Orthorhombic Na4InI5 from first principles

Na4InI5 was modelled from Na4LiI5 (Immm; itself a constructed crystal) by replacing Li by Ag, then replacing Ag by In.

How was it computed?
We optimised the atoms and lattice with plane-wave HSE06 in our DFT code, keeping the symmetry. For comparison we relaxed it with r2SCAN (our DFT code) and the machine-learned potential PET-MAD-S 1.6.

Computing times, on virtual CPUs of a shared AMD EPYC server
Method | k-points | One run
HSE06 (our DFT code) | 4×4×4 | 62 s on 4 CPUs
r2SCAN (our DFT code) | 5×5×5 | 86 s on 1 CPU
r2SCAN+D4 (our DFT code) | 5×5×5 | 53 s on 2 CPUs
B3PW91 (VASP) | 3×3×3 | not given
PET-MAD-S 1.6 | n/a | under 1 s on 1 CPU
One run is the wall time to compute the 10-atom cell from scratch, at fixed geometry with those k-points, plus any analysis of its bands, orbitals and charges, which differs between methods. Semilocal runs correct the energies, forces and stresses of HSE06 (our DFT code) for a coarse k-mesh, and a single run's time leaves them out.

Spin-orbit coupling is left out of the properties listed below, though the crystal holds I. The formation energy's elemental references include the I2 molecule. The HSE06 k-mesh is coarse, which can put its gap about 0.05 eV off.

Where are the atoms?
The crystal is orthorhombic (Immm). Its primitive cell in POSCAR format:
Na4InI5
1.0
-4.6354 0 0
0 6.6812 0
2.3177 -3.3406 -11.7383
In Na I
1 4 5
Direct
0 0 0
0.7954 0.7954 0.5909
0.2046 0.2046 0.4091
0.6023 0.6023 0.2046
0.3977 0.3977 0.7954
0 0.5 0
0.39 0.89 0.78
0.61 0.11 0.22
0.1987 0.6987 0.3975
0.8013 0.3013 0.6025

What does the calculation predict?
Band gap (eV): HSE06 gives 3.01, r2SCAN gives 2.66
Formation energy (eV/atom): HSE06 gives −1.282, r2SCAN gives −1.393, PET-MAD-S 1.6 gives −1.394
Volume per atom (Å³): HSE06 gives 36.35, r2SCAN gives 35.80, PET-MAD-S 1.6 gives 34.87
Bulk modulus (GPa): PET-MAD-S 1.6 gives 17
Harmonic-mean hole mass (m_e): r2SCAN gives 0.52
Shear modulus (GPa): PET-MAD-S 1.6 gives 9

What is known of its stability?
At 0 K, HSE06 finds no imaginary vibration at the zone centre, though PBEsol in our DFT code finds a vibration that is very soft or unstable.